Relaxed point defects in IrInS3 (R3m)

Each is one defect in a periodic cell, named by the atoms that it adds and removes. Nearby atoms may have rearranged, and its site needn't be the most stable one. Unless it was free, the lattice is the bulk crystal's, which may come from another functional.

S in place of one Ir atom (In10Ir9S31, charge -1), loosely relaxed in r2SCAN+rVV10:
50
Lattice="-9.2626 3.2087 0 -1.8525 5.3478 -8.7595 -1.8525 -7.4869 -8.7595" pbc="T T T"
S -11.166 0.047 -16.366
S -7.456 0.034 -16.353
In -11.04 -0.06 -13.975
In -3.67 0 -13.964
In -5.585 -3.282 -13.945
In -7.374 -0.068 -13.895
S -3.669 -4.286 -12.745
S -9.224 -1.106 -12.657
S -5.492 -1.124 -12.736
S -11.109 2.078 -12.731
S -7.389 2.086 -12.704
S -3.689 2.101 -12.646
S -9.023 -3.027 -9.95
S -11.147 6.126 -9.93
S -5.568 -3.162 -9.795
S -11.137 0.017 -9.812
S -7.394 0.047 -9.793
S -3.73 0.002 -9.797
S -9.269 3.215 -9.792
S -5.582 3.237 -9.8
Ir -9.262 -1.037 -8.663
Ir -7.435 -4.231 -8.65
Ir -3.732 -4.249 -8.638
Ir -1.869 -1.061 -8.639
Ir -5.566 -1.036 -8.615
Ir -3.72 2.15 -8.649
Ir -7.421 2.171 -8.618
Ir -9.297 5.363 -8.638
Ir -5.595 5.383 -8.648
S -1.855 -5.324 -7.607
S -7.418 -2.101 -7.595
S -3.711 -2.123 -7.593
S -9.278 1.08 -7.611
S -5.561 1.114 -7.58
S -1.877 1.072 -7.603
S -7.419 4.323 -7.593
S -3.727 4.303 -7.59
In -9.26 1.003 -5.156
In -7.399 -2.187 -5.138
In -3.669 -2.19 -5.134
In -5.532 1.083 -5.11
In -1.832 1.055 -5.149
In -7.337 4.256 -5.146
S -9.218 3.167 -4.003
S -7.382 -0.05 -3.944
S -3.675 -0.044 -3.938
S -5.541 3.184 -3.829
S -2.118 1.236 -1.162
S -5.607 1.101 -1.048
S -9.372 3.264 -0.989

S in place of one Ir atom (In10Ir9S31, charge -3), loosely relaxed in r2SCAN+rVV10:
50
Lattice="-9.2626 3.2087 0 -1.8525 5.3478 -8.7595 -1.8525 -7.4869 -8.7595" pbc="T T T"
S -11.151 0.068 -16.415
S -7.428 0.049 -16.337
In -5.559 -3.359 -14.011
In -11.069 -0.206 -14.035
In -3.622 0.025 -13.975
In -7.394 -0.147 -13.885
S -3.691 -4.539 -12.936
S -9.251 -1.271 -12.793
S -5.446 -1.182 -12.812
S -11.101 1.963 -12.808
S -7.324 2.062 -12.824
S -3.608 2.058 -12.65
S -11.151 6.082 -9.951
S -8.905 -2.95 -9.942
S -5.53 -3.116 -9.773
S -11.113 0.028 -9.834
S -3.732 0.019 -9.811
S -7.365 0.07 -9.799
S -9.25 3.241 -9.849
S -5.58 3.267 -9.842
Ir -9.223 -1.005 -8.67
Ir -1.842 -1.023 -8.695
Ir -7.412 2.214 -8.663
Ir -3.697 2.17 -8.695
Ir -9.293 5.394 -8.72
Ir -5.587 5.432 -8.705
Ir -7.398 -4.186 -8.644
Ir -3.704 -4.213 -8.635
Ir -5.54 -1.001 -8.6
S -3.732 4.323 -7.654
S -1.82 -5.311 -7.625
S -7.391 -2.061 -7.552
S -3.664 -2.078 -7.578
S -9.263 1.121 -7.632
S -1.856 1.114 -7.62
S -5.555 1.16 -7.569
S -7.398 4.38 -7.627
In -9.363 1.487 -5.155
In -7.393 -2.157 -5.086
In -3.511 -2.048 -5.084
In -1.844 0.549 -5.074
In -5.575 1.077 -5.069
In -7.64 3.888 -5.116
S -7.546 0.026 -4.05
S -5.515 3.233 -3.884
S -3.944 -0.068 -3.667
S -9.254 3.2 -3.089
S -2.137 1.317 -1.161
S -5.587 1.169 -1.085
S -9.442 3.286 -0.976

S in place of one Ir atom (In10Ir9S31, charge -5), loosely relaxed in r2SCAN+rVV10:
50
Lattice="-9.2626 3.2087 0 -1.8525 5.3478 -8.7595 -1.8525 -7.4869 -8.7595" pbc="T T T"
S -11.22 0.074 -16.493
S -7.441 0.024 -16.319
In -11.075 -0.235 -14.127
In -7.388 -0.179 -13.873
In -3.634 0.051 -13.927
In -9.221 3.149 -13.845
S -3.698 -4.518 -12.975
S -9.277 -1.301 -12.837
S -5.449 -1.235 -12.81
S -11.089 1.918 -12.843
S -7.272 2.045 -12.85
S -3.547 2.028 -12.52
S -11.216 -3.347 -9.992
S -8.839 -2.949 -9.998
S -11.149 6.026 -10.014
S -5.554 -3.119 -9.756
S -11.136 0.033 -9.811
S -3.749 0.01 -9.793
S -7.382 0.063 -9.785
S -9.256 3.216 -9.819
S -5.605 3.239 -9.808
Ir -9.231 -0.997 -8.659
Ir -1.862 -1.029 -8.673
Ir -3.721 2.155 -8.681
Ir -9.287 5.359 -8.696
Ir -5.602 5.407 -8.689
Ir -7.403 -4.219 -8.631
Ir -3.754 -4.188 -8.616
Ir -5.56 -1.011 -8.585
Ir -7.433 2.19 -8.626
S -3.664 4.361 -7.724
S -1.851 -5.288 -7.582
S -3.683 -2.074 -7.551
S -9.294 1.09 -7.604
S -1.872 1.115 -7.617
S -7.402 4.349 -7.577
S -7.414 -2.079 -7.548
S -5.562 1.144 -7.535
In -3.719 4.096 -5.346
In -3.385 -2.061 -5.063
In -1.796 0.529 -5.072
In -9.303 1.417 -5.112
In -7.627 3.787 -5.097
In -5.581 0.999 -5.038
S -7.507 -0.076 -3.945
S -5.473 3.187 -3.895
S -3.899 -0.088 -3.645
S -9.278 3.304 -3.117
S -2.294 1.39 -1.245
S -5.6 1.133 -1.059

S in place of one Ir atom (In10Ir9S31, charge +2, atomic moments summing to 0.8 μB), loosely relaxed in r2SCAN+rVV10:
50
Lattice="-9.2626 3.2087 0 -1.8525 5.3478 -8.7595 -1.8525 -7.4869 -8.7595" pbc="T T T"
S -7.44 0.037 -16.375
S -11.007 -0.042 -16.261
In -7.385 -0.028 -13.902
In -5.565 -3.256 -13.815
In -11.071 -0.051 -13.803
In -3.663 -0.015 -13.842
S -3.691 -4.358 -12.695
S -9.192 -1.143 -12.669
S -5.528 -1.094 -12.69
S -11.061 2.113 -12.682
S -7.373 2.112 -12.723
S -3.682 2.156 -12.713
S -11.138 -0.006 -9.864
S -7.42 0.015 -9.862
S -3.719 0.036 -9.86
S -9.29 3.251 -9.863
S -9.217 -3.173 -9.84
S -5.582 -3.194 -9.84
S -5.562 3.249 -9.849
S -11.133 6.428 -9.817
Ir -3.717 -4.283 -8.681
Ir -7.44 -4.247 -8.667
Ir -9.278 -1.075 -8.699
Ir -1.87 -1.054 -8.708
Ir -5.57 -1.04 -8.693
Ir -7.428 2.169 -8.707
Ir -3.719 2.186 -8.679
Ir -9.284 5.395 -8.67
Ir -5.569 5.379 -8.675
S -3.717 -2.122 -7.678
S -9.273 1.085 -7.701
S -5.572 1.097 -7.679
S -1.87 1.076 -7.658
S -7.433 4.301 -7.685
S -7.409 -2.102 -7.631
S -1.86 -5.195 -7.543
S -3.851 4.234 -7.513
In -7.376 -2.169 -5.164
In -3.685 -2.185 -5.21
In -9.248 1.014 -5.238
In -1.844 1.029 -5.204
In -5.541 1.065 -5.204
In -7.391 4.267 -5.213
S -7.39 -0.018 -4.002
S -3.698 -0.039 -4.015
S -9.241 3.159 -4.038
S -5.603 3.167 -3.922
S -5.578 1.109 -1.077
S -1.929 1.108 -1.062
S -0.029 -0.007 -0.086

S in place of one Ir atom (In10Ir9S31, charge -4, atomic moments summing to 0.7 μB), loosely relaxed in r2SCAN+rVV10:
50
Lattice="-9.2626 3.2087 0 -1.8525 5.3478 -8.7595 -1.8525 -7.4869 -8.7595" pbc="T T T"
S -11.181 0.093 -16.473
S -7.421 0.053 -16.311
In -11.082 -0.197 -14.103
In -3.624 0.041 -13.983
In -7.383 -0.143 -13.863
S -3.686 -4.535 -12.96
S -9.274 -1.251 -12.816
S -5.435 -1.189 -12.804
S -11.092 1.959 -12.831
S -7.298 2.084 -12.841
S -3.606 2.037 -12.595
S -8.838 -2.938 -9.994
S -11.101 6.012 -9.986
S -5.518 -3.118 -9.77
S -11.107 0.031 -9.83
S -3.714 0.019 -9.807
S -7.356 0.074 -9.799
S -9.224 3.23 -9.826
S -5.573 3.269 -9.816
Ir -9.216 -1.004 -8.676
Ir -11.092 2.182 -8.687
Ir -3.682 2.163 -8.688
Ir -9.265 5.371 -8.694
Ir -5.596 5.436 -8.678
Ir -7.377 -4.188 -8.644
Ir -3.699 -4.194 -8.625
Ir -5.528 -1.002 -8.602
Ir -7.4 2.202 -8.638
S -1.812 -5.318 -7.63
S -7.387 -2.061 -7.569
S -3.658 -2.072 -7.571
S -9.256 1.106 -7.615
S -1.843 1.113 -7.619
S -5.536 1.156 -7.561
S -3.716 4.329 -7.636
S -7.367 4.361 -7.581
In -3.742 4.11 -5.241
In -7.382 -2.161 -5.106
In -3.452 -2.022 -5.079
In -1.854 0.54 -5.08
In -5.572 1.071 -5.059
In -9.377 1.467 -5.133
In -7.643 3.884 -5.095
S -7.541 0.01 -4.045
S -5.538 3.22 -3.845
S -3.945 -0.059 -3.638
S -9.288 3.234 -3.137
S -2.195 1.363 -1.19
S -0.499 0.114 -1.073
S -5.576 1.157 -1.062

Ir in place of one S atom (In10Ir11S29, charge +1), relaxed in r2SCAN+rVV10:
50
Lattice="-9.2626 3.2087 0 -1.8525 5.3478 -8.7595 -1.8525 -7.4869 -8.7595" pbc="T T T"
S -11.106 0.028 -16.485
S -7.416 0.039 -16.48
In -3.687 0 -14.106
In -11.104 -0.007 -14.029
In -7.389 -0.006 -13.995
In -5.785 -3.363 -13.568
S -11.106 2.157 -12.88
S -3.621 -4.302 -12.79
S -9.256 -1.021 -12.806
S -5.497 -1.018 -12.838
S -7.404 2.145 -12.818
S -3.736 2.106 -12.84
S -9.25 -3.258 -10.038
S -5.598 -3.199 -10.008
S -11.125 0.041 -9.962
S -7.38 0.093 -9.882
S -3.715 0.069 -9.844
S -9.231 3.217 -9.799
S -11.15 6.368 -9.798
S -5.559 3.194 -9.735
Ir -7.407 -4.281 -8.829
Ir -3.703 -4.288 -8.821
Ir -9.259 -1.033 -8.833
Ir -1.87 -1.064 -8.722
Ir -5.577 -1.002 -8.741
Ir -9.272 5.329 -8.669
Ir -1.879 5.31 -8.741
Ir -3.729 2.138 -8.601
Ir -7.405 2.156 -8.615
Ir -5.548 5.318 -8.648
S -1.852 -5.334 -7.817
S -3.742 -2.15 -7.759
S -7.436 -2.128 -7.777
S -9.292 1.038 -7.698
S -1.85 1.052 -7.626
S -5.576 1.083 -7.465
S -7.387 4.281 -7.459
S -3.718 4.289 -7.484
In -7.369 -2.131 -5.299
In -3.717 -2.126 -5.292
In -9.246 1.017 -5.224
In -1.817 1.04 -5.172
In -7.144 4.124 -4.809
In -5.56 1.38 -4.727
S -7.436 -0.079 -3.991
S -3.666 -0.06 -4
S -9.269 3.122 -3.999
Ir -5.532 3.308 -2.838
S -5.543 1.007 -1.1
S -1.892 0.998 -1.114

Ir in place of one S atom (In10Ir11S29, charge -1), loosely relaxed in r2SCAN+rVV10:
50
Lattice="-9.2626 3.2087 0 -1.8525 5.3478 -8.7595 -1.8525 -7.4869 -8.7595" pbc="T T T"
S -11.164 -0.006 -16.411
S -7.366 -0.002 -16.408
In -3.669 0.045 -14.127
In -11.101 0.021 -13.974
In -7.347 -0.011 -13.943
In -5.757 -3.404 -13.814
S -9.243 -1.064 -12.864
S -5.431 -1.065 -12.887
S -11.075 2.216 -12.89
S -3.641 -4.297 -12.804
S -7.372 2.164 -12.805
Ir -7.359 -3.601 -11.784
S -9.123 -3.255 -9.996
S -5.714 -3.25 -9.965
S -11.129 -0.005 -9.986
S -7.396 0.044 -9.935
S -3.734 0.029 -9.912
S -11.122 6.369 -9.852
S -9.253 3.207 -9.844
S -5.572 3.175 -9.802
S -7.416 6.32 -9.678
Ir -3.703 -4.329 -8.819
Ir -9.247 -1.067 -8.826
Ir -1.879 -1.095 -8.764
Ir -5.588 -1.037 -8.8
Ir -7.399 2.107 -8.695
Ir -3.746 2.104 -8.687
Ir -1.882 5.287 -8.745
Ir -7.413 -4.301 -8.645
Ir -9.303 5.293 -8.638
Ir -5.54 5.277 -8.635
S -1.845 -5.359 -7.827
S -3.756 -2.163 -7.809
S -7.415 -2.111 -7.744
S -9.284 1.026 -7.749
S -1.9 1.017 -7.684
S -5.566 1.013 -7.558
S -3.688 4.237 -7.586
S -7.409 4.204 -7.525
In -3.761 -2.053 -5.354
In -7.312 -2.066 -5.284
In -9.199 1.082 -5.293
In -1.886 1.079 -5.235
In -7.153 4.057 -5.017
S -1.884 -3.163 -4.181
S -9.303 3.181 -4.084
S -7.522 -0.061 -3.927
S -3.625 -0.067 -3.949
In -5.574 1.41 -3.455
S -1.894 0.98 -1.134

Ir in place of one S atom (In10Ir11S29, charge -3), loosely relaxed in r2SCAN+rVV10:
50
Lattice="-9.2626 3.2087 0 -1.8525 5.3478 -8.7595 -1.8525 -7.4869 -8.7595" pbc="T T T"
Ir -3.805 -2.135 -17.381
S -11.176 -0.044 -16.446
S -7.461 0 -16.419
In -11.037 -0.19 -14.031
In -7.3 -0.106 -13.967
In -3.535 0.066 -13.928
In -5.865 -3.393 -13.756
S -3.669 -4.323 -12.881
S -10.972 1.996 -12.916
S -7.22 2.081 -12.881
S -9.167 -1.106 -12.774
S -5.384 -1.08 -12.836
S -5.671 -3.35 -9.956
S -3.809 0.09 -9.958
S -9.316 3.219 -9.953
S -11.196 -0.01 -9.921
S -7.492 0.029 -9.936
S -5.61 3.248 -9.878
S -11.23 6.494 -9.869
S -9.372 -3.191 -9.706
Ir -5.642 -0.999 -8.808
Ir -1.935 -1.036 -8.821
Ir -7.482 2.183 -8.798
Ir -9.332 5.353 -8.814
Ir -3.774 -4.28 -8.726
Ir -9.334 -1.003 -8.73
Ir -3.796 2.177 -8.713
Ir -5.626 5.355 -8.717
Ir -7.467 -4.26 -8.638
S -3.804 -2.099 -7.78
S -9.363 1.143 -7.775
S -1.872 1.087 -7.775
S -7.438 -2.056 -7.667
S -5.631 1.084 -7.685
S -1.922 -5.289 -7.622
S -7.512 4.303 -7.627
S -3.832 4.281 -7.555
In -8.637 1.4 -5.362
In -3.529 -2.118 -5.327
In -1.738 1.02 -5.295
In -7.256 -2.087 -5.196
In -5.897 1.443 -5.035
S -1.518 -3.045 -4.303
S -3.785 0.069 -4.324
S -7.395 -0.264 -3.703
S -9.48 3.132 -3.727
In -7.148 3.944 -3.466
Ir -4.952 2.789 -2.962
S -5.529 1.179 -1.162
S -1.893 1.061 -1.066

Ir in place of one S atom (In10Ir11S29, charge -2, atomic moments summing to 0.7 μB), loosely relaxed in r2SCAN+rVV10:
50
Lattice="-9.2626 3.2087 0 -1.8525 5.3478 -8.7595 -1.8525 -7.4869 -8.7595" pbc="T T T"
S -11.171 0.015 -16.445
S -7.375 0.004 -16.414
In -3.643 0.028 -14.149
In -11.129 0.006 -14.014
In -7.346 -0.038 -13.943
S -3.685 -4.29 -12.85
S -5.406 -1.052 -12.899
S -9.275 -1.029 -12.871
S -11.072 2.186 -12.895
S -7.361 2.149 -12.822
Ir -7.356 -3.639 -11.694
S -9.093 -3.197 -10.036
S -5.7 -3.219 -9.965
S -11.129 0.003 -9.985
S -3.74 0.033 -9.905
S -7.394 0.061 -9.92
S -11.144 6.372 -9.861
S -9.257 3.212 -9.831
S -5.583 3.182 -9.79
S -7.425 6.304 -9.685
Ir -3.712 -4.323 -8.823
Ir -9.248 -1.06 -8.823
Ir -1.886 -1.088 -8.756
Ir -5.588 -1.027 -8.785
Ir -1.891 5.293 -8.769
Ir -7.416 -4.29 -8.662
Ir -7.404 2.119 -8.675
Ir -3.756 2.11 -8.681
Ir -9.31 5.301 -8.634
Ir -5.552 5.281 -8.628
S -1.84 -5.365 -7.844
S -3.758 -2.168 -7.808
S -7.418 -2.11 -7.745
S -9.291 1.038 -7.727
S -1.911 1.023 -7.676
S -3.691 4.245 -7.577
S -5.574 1.031 -7.534
S -7.419 4.221 -7.503
In -3.72 -2.093 -5.359
In -7.315 -2.09 -5.286
In -9.167 1.092 -5.273
In -1.894 1.057 -5.226
In -7.088 4.082 -4.982
In -3.996 4.092 -5.041
S -1.846 -3.194 -4.182
S -9.272 3.201 -4.091
S -7.527 -0.103 -3.927
S -3.585 -0.136 -3.943
In -5.537 1.384 -3.492
S -1.913 0.981 -1.14

Ir in place of one S atom (In10Ir11S29, charge -4, atomic moments summing to 0.7 μB), loosely relaxed in r2SCAN+rVV10:
50
Lattice="-9.2626 3.2087 0 -1.8525 5.3478 -8.7595 -1.8525 -7.4869 -8.7595" pbc="T T T"
Ir -3.791 -2.096 -17.434
S -11.152 0.02 -16.46
S -7.465 0.038 -16.455
In -11.224 -0.684 -14.045
In -7.399 -0.143 -14.001
In -3.543 -0.101 -13.972
In -9.189 3.095 -13.905
S -11.047 1.718 -13.048
S -5.46 -1.085 -12.868
S -7.189 2.055 -12.92
S -9.168 -1.003 -12.617
S -4.319 -4.421 -12.471
S -9.319 3.261 -9.955
S -5.671 -3.199 -9.893
S -11.177 0.019 -9.917
S -7.473 0.08 -9.862
S -3.827 0.094 -9.931
S -5.637 3.278 -9.907
S -11.229 6.511 -9.907
S -9.35 -3.128 -9.716
Ir -9.348 5.421 -8.856
Ir -1.937 -0.995 -8.814
Ir -7.487 2.248 -8.763
Ir -5.633 5.414 -8.782
Ir -7.469 -4.193 -8.65
Ir -3.77 -4.234 -8.748
Ir -9.333 -0.956 -8.689
Ir -5.638 -0.957 -8.717
Ir -3.795 2.201 -8.741
S -3.771 -2.086 -7.763
S -1.878 1.125 -7.786
S -1.938 -5.272 -7.657
S -9.355 1.199 -7.723
S -7.459 -2.022 -7.607
S -5.634 1.172 -7.626
S -3.825 4.324 -7.649
S -7.507 4.404 -7.649
In -3.432 -2.239 -5.344
In -8.661 1.279 -5.287
In -1.559 1.273 -5.24
In -4.163 4.166 -5.178
In -5.649 1.265 -4.961
S -3.537 -0.067 -4.41
S -1.471 -3.225 -4.274
S -9.349 3.099 -3.768
S -7.318 -0.309 -3.746
In -7.046 4.028 -3.474
Ir -4.833 2.83 -3.033
S -5.497 1.296 -1.23
S -1.887 1.102 -1.12

In in place of one S atom (In11Ir10S29, charge +1), loosely relaxed in r2SCAN+rVV10:
50
Lattice="-9.2626 3.2087 0 -1.8525 5.3478 -8.7595 -1.8525 -7.4869 -8.7595" pbc="T T T"
Ir -3.707 -2.135 -17.404
S -11.127 -0.011 -16.358
S -7.356 -0.009 -16.328
In -11.012 -0.164 -13.893
In -7.367 -0.102 -13.863
In -3.641 -0.049 -13.905
In -5.7 -3.338 -13.846
S -9.156 -1.465 -12.882
S -3.686 -4.313 -12.75
S -11.049 2.012 -12.75
S -3.758 2.124 -12.75
S -5.47 -1.137 -12.718
S -7.389 2.064 -12.72
In -7.223 -4.149 -11.424
S -11.106 0.006 -9.856
S -7.41 -0.002 -9.908
S -3.701 0.031 -9.898
S -9.303 3.249 -9.934
S -5.551 3.268 -9.937
S -11.135 6.492 -9.874
S -9.225 -3.211 -9.775
S -5.504 -3.201 -9.709
Ir -7.416 2.183 -8.81
Ir -9.3 5.393 -8.768
Ir -9.227 -1.023 -8.71
Ir -5.549 -1.013 -8.72
Ir -1.851 -1.034 -8.726
Ir -3.727 2.187 -8.743
Ir -5.53 5.371 -8.728
Ir -3.652 -4.271 -8.639
Ir -7.383 -4.246 -8.536
S -5.571 1.105 -7.784
S -7.445 4.315 -7.786
S -9.246 1.113 -7.707
S -1.854 1.117 -7.726
S -1.807 -5.319 -7.614
S -7.384 -2.058 -7.593
S -3.681 -2.082 -7.633
S -3.759 4.288 -7.646
In -7.294 3.799 -5.367
In -1.877 1.074 -5.252
In -5.877 1.382 -5.336
In -3.759 -2.067 -5.155
In -9.306 1.003 -5.205
In -7.373 -2.157 -5.127
S -3.929 0.214 -4.197
S -7.443 -0.031 -3.955
S -9.35 3.158 -4.028
S -1.804 1.101 -1.061
S -5.542 1.163 -1.057

In in place of one S atom (In11Ir10S29, charge +3), loosely relaxed in r2SCAN+rVV10:
50
Lattice="-9.2626 3.2087 0 -1.8525 5.3478 -8.7595 -1.8525 -7.4869 -8.7595" pbc="T T T"
Ir -3.725 -2.149 -17.442
S -11.18 -0.024 -16.326
S -7.37 -0.03 -16.315
In -3.713 -0.094 -13.889
In -11.145 -0.084 -13.848
In -7.411 -0.043 -13.841
S -3.863 -4.321 -12.786
S -9.25 -1.299 -12.803
S -5.575 -1.267 -12.756
S -3.677 2.098 -12.768
S -11.077 2.081 -12.707
S -7.35 2.1 -12.689
In -7.371 -4.175 -11.336
S -5.562 3.256 -9.981
S -11.126 -0.01 -9.866
S -7.437 -0.018 -9.88
S -3.729 -0.008 -9.913
S -9.317 3.248 -9.934
S -11.104 6.464 -9.904
S -9.237 -3.194 -9.703
S -5.581 -3.219 -9.675
Ir -1.874 -1.056 -8.753
Ir -7.433 2.18 -8.814
Ir -3.733 2.161 -8.787
Ir -5.54 5.363 -8.762
Ir -3.682 -4.289 -8.682
Ir -9.257 -1.022 -8.691
Ir -5.58 -1.018 -8.705
Ir -9.322 5.37 -8.737
Ir -7.418 -4.25 -8.473
S -5.581 1.127 -7.822
S -7.42 4.289 -7.798
S -3.762 4.27 -7.758
S -9.271 1.12 -7.711
S -1.881 1.081 -7.724
S -1.863 -5.34 -7.619
S -3.7 -2.106 -7.649
S -7.421 -2.047 -7.531
In -5.532 1.311 -5.332
In -7.135 4.066 -5.342
In -3.936 4.112 -5.283
In -3.694 -2.133 -5.174
In -9.235 0.999 -5.226
In -1.74 1.046 -5.24
In -7.356 -2.106 -5.048
S -3.72 0.098 -4.111
S -9.105 3.183 -4.085
S -7.274 0.124 -4.003
S -1.827 1.099 -1.104
S -5.568 1.166 -1.008

In in place of one S atom (In11Ir10S29, charge -1), loosely relaxed in r2SCAN+rVV10:
50
Lattice="-9.2626 3.2087 0 -1.8525 5.3478 -8.7595 -1.8525 -7.4869 -8.7595" pbc="T T T"
Ir -3.75 -2.081 -17.443
S -11.177 0.036 -16.357
S -7.399 0.019 -16.345
In -7.34 -0.189 -13.901
In -3.695 -0.157 -13.875
In -11.016 -0.126 -13.898
S -9.178 -1.398 -12.877
S -5.517 -1.404 -12.828
S -3.686 2.03 -12.756
S -7.343 1.977 -12.73
S -11.013 2.053 -12.737
S -3.527 -4.341 -12.603
In -7.442 -4.07 -11.443
S -7.456 0.027 -9.855
S -3.734 0.027 -9.878
S -9.335 3.285 -9.886
S -5.598 3.302 -9.929
S -11.152 6.508 -9.888
S -11.122 0.052 -9.789
S -5.546 -3.169 -9.716
S -9.272 -3.108 -9.697
Ir -7.44 2.223 -8.77
Ir -3.753 2.219 -8.773
Ir -5.58 -0.995 -8.689
Ir -1.882 -0.998 -8.67
Ir -9.323 5.424 -8.722
Ir -5.578 5.409 -8.717
Ir -3.699 -4.231 -8.614
Ir -9.27 -0.97 -8.606
Ir -7.428 -4.21 -8.531
S -5.592 1.133 -7.764
S -1.907 1.166 -7.681
S -7.477 4.349 -7.712
S -3.729 4.348 -7.711
S -1.864 -5.297 -7.576
S -3.718 -2.058 -7.59
S -9.264 1.179 -7.633
S -7.402 -2.035 -7.542
In -5.546 1.604 -5.335
In -1.912 1.081 -5.178
In -7.341 3.783 -5.243
In -3.751 3.782 -5.199
In -7.299 -2.111 -5.07
In -3.69 -2.121 -5.111
In -9.212 1 -5.143
S -3.859 0.069 -4.069
S -7.24 0.074 -4.024
S -9.43 3.121 -3.951
S -1.861 1.154 -1.068
S -5.594 1.172 -1.035

In in place of one S atom (In11Ir10S29, charge -3), loosely relaxed in r2SCAN+rVV10:
50
Lattice="-9.2626 3.2087 0 -1.8525 5.3478 -8.7595 -1.8525 -7.4869 -8.7595" pbc="T T T"
S -11.181 0.016 -16.408
S -7.401 -0.027 -16.369
In -7.354 -0.241 -13.897
In -11.12 -0.116 -13.947
In -3.633 -0.052 -13.94
S -9.288 -1.174 -12.791
S -5.412 -1.147 -12.764
S -7.331 1.992 -12.815
S -11.03 2.054 -12.791
S -3.57 2.12 -12.84
S -3.704 -4.248 -12.728
S -7.44 0.019 -9.869
S -3.727 0.007 -9.877
S -9.331 3.244 -9.874
S -5.605 3.241 -9.926
S -11.164 6.464 -9.922
S -5.555 -3.219 -9.777
S -9.239 -3.138 -9.789
S -11.125 0.032 -9.818
Ir -1.884 -7.461 -8.751
Ir -7.435 2.184 -8.757
Ir -3.757 2.183 -8.772
Ir -5.576 5.361 -8.753
Ir -3.705 -4.268 -8.654
Ir -5.579 -1.029 -8.723
Ir -1.883 -1.031 -8.672
Ir -9.33 5.38 -8.729
Ir -7.427 -4.257 -8.591
Ir -9.266 -1.008 -8.65
S -5.594 1.084 -7.714
S -1.928 1.133 -7.67
S -7.473 4.324 -7.711
S -3.705 4.329 -7.746
S -1.849 -5.335 -7.639
S -7.404 -2.085 -7.614
S -3.729 -2.103 -7.631
S -9.258 1.133 -7.636
In -7.315 -2.171 -5.155
In -3.638 -2.173 -5.173
In -9.055 1.146 -5.153
In -1.994 1.118 -5.166
In -5.492 1.475 -5.16
In -7.022 3.993 -5.225
In -4.069 4.016 -5.207
S -9.306 3.308 -4.108
S -7.317 -0.093 -3.976
S -3.713 -0.119 -3.956
In -5.568 3.181 -2.808
S -1.863 1.123 -1.122
S -5.608 1.089 -1.045

In in place of one S atom (In11Ir10S29, charge +2, atomic moments summing to 0.8 μB), loosely relaxed in r2SCAN+rVV10:
50
Lattice="-9.2626 3.2087 0 -1.8525 5.3478 -8.7595 -1.8525 -7.4869 -8.7595" pbc="T T T"
Ir -3.728 -2.138 -17.437
S -11.175 -0.021 -16.337
S -7.372 -0.03 -16.317
In -11.147 -0.096 -13.862
In -3.717 -0.098 -13.885
In -7.418 -0.047 -13.847
S -3.881 -4.316 -12.812
S -9.253 -1.313 -12.817
S -5.582 -1.27 -12.757
S -3.674 2.1 -12.765
S -11.075 2.072 -12.713
S -7.352 2.098 -12.69
In -7.341 -4.194 -11.336
S -5.567 3.256 -9.973
S -11.124 -0.015 -9.853
S -7.435 -0.023 -9.882
S -3.734 -0.014 -9.912
S -9.318 3.247 -9.934
S -11.117 6.467 -9.903
S -9.24 -3.189 -9.705
S -5.559 -3.211 -9.676
Ir -7.433 2.175 -8.809
Ir -3.733 2.162 -8.791
Ir -5.548 5.364 -8.757
Ir -3.679 -4.283 -8.65
Ir -1.872 -1.053 -8.745
Ir -9.254 -1.023 -8.672
Ir -5.573 -1.022 -8.692
Ir -9.318 5.372 -8.739
Ir -7.413 -4.253 -8.483
S -5.579 1.119 -7.813
S -7.437 4.292 -7.797
S -3.746 4.279 -7.766
S -9.265 1.124 -7.706
S -1.882 1.087 -7.728
S -1.851 -5.338 -7.607
S -3.693 -2.099 -7.636
S -7.412 -2.053 -7.534
In -7.101 4.044 -5.363
In -5.55 1.332 -5.337
In -3.978 4.112 -5.3
In -3.695 -2.122 -5.164
In -9.233 1.01 -5.224
In -1.742 1.041 -5.246
In -7.357 -2.105 -5.055
S -3.731 0.113 -4.113
S -9.093 3.194 -4.088
S -7.278 0.121 -3.999
S -1.827 1.11 -1.096
S -5.574 1.147 -1.006

In in place of one S atom (In11Ir10S29, charge -2, atomic moments summing to 0.6 μB), loosely relaxed in r2SCAN+rVV10:
50
Lattice="-9.2626 3.2087 0 -1.8525 5.3478 -8.7595 -1.8525 -7.4869 -8.7595" pbc="T T T"
S -11.18 0.027 -16.395
S -7.4 -0.003 -16.373
In -7.345 -0.195 -13.915
In -11.065 -0.119 -13.935
In -3.661 -0.11 -13.927
S -9.225 -1.287 -12.857
S -5.467 -1.286 -12.826
S -7.336 1.99 -12.777
S -11.02 2.053 -12.771
S -3.627 2.065 -12.804
S -3.607 -4.294 -12.672
S -7.445 0.023 -9.872
S -3.733 0.016 -9.887
S -9.332 3.262 -9.887
S -5.603 3.267 -9.934
S -11.161 6.48 -9.915
S -5.551 -3.194 -9.762
S -9.252 -3.129 -9.767
S -11.122 0.039 -9.823
Ir -7.439 2.202 -8.767
Ir -3.757 2.199 -8.777
Ir -1.891 -7.447 -8.732
Ir -3.703 -4.25 -8.65
Ir -5.579 -1.015 -8.715
Ir -1.883 -1.02 -8.685
Ir -9.328 5.398 -8.732
Ir -5.577 5.379 -8.742
Ir -7.429 -4.238 -8.579
Ir -9.269 -0.993 -8.646
S -5.595 1.106 -7.745
S -1.919 1.142 -7.682
S -7.475 4.336 -7.713
S -3.716 4.337 -7.737
S -1.854 -5.319 -7.627
S -7.406 -2.066 -7.594
S -3.723 -2.086 -7.623
S -9.264 1.149 -7.648
In -5.498 1.517 -5.258
In -3.657 -2.152 -5.155
In -9.146 1.07 -5.161
In -1.936 1.102 -5.178
In -7.146 3.875 -5.233
In -3.909 3.881 -5.21
In -7.31 -2.143 -5.126
S -7.272 -0.006 -4.022
S -3.771 -0.035 -4.016
S -9.346 3.212 -4.041
In -5.557 3.258 -2.762
S -1.865 1.135 -1.107
S -5.602 1.118 -1.046
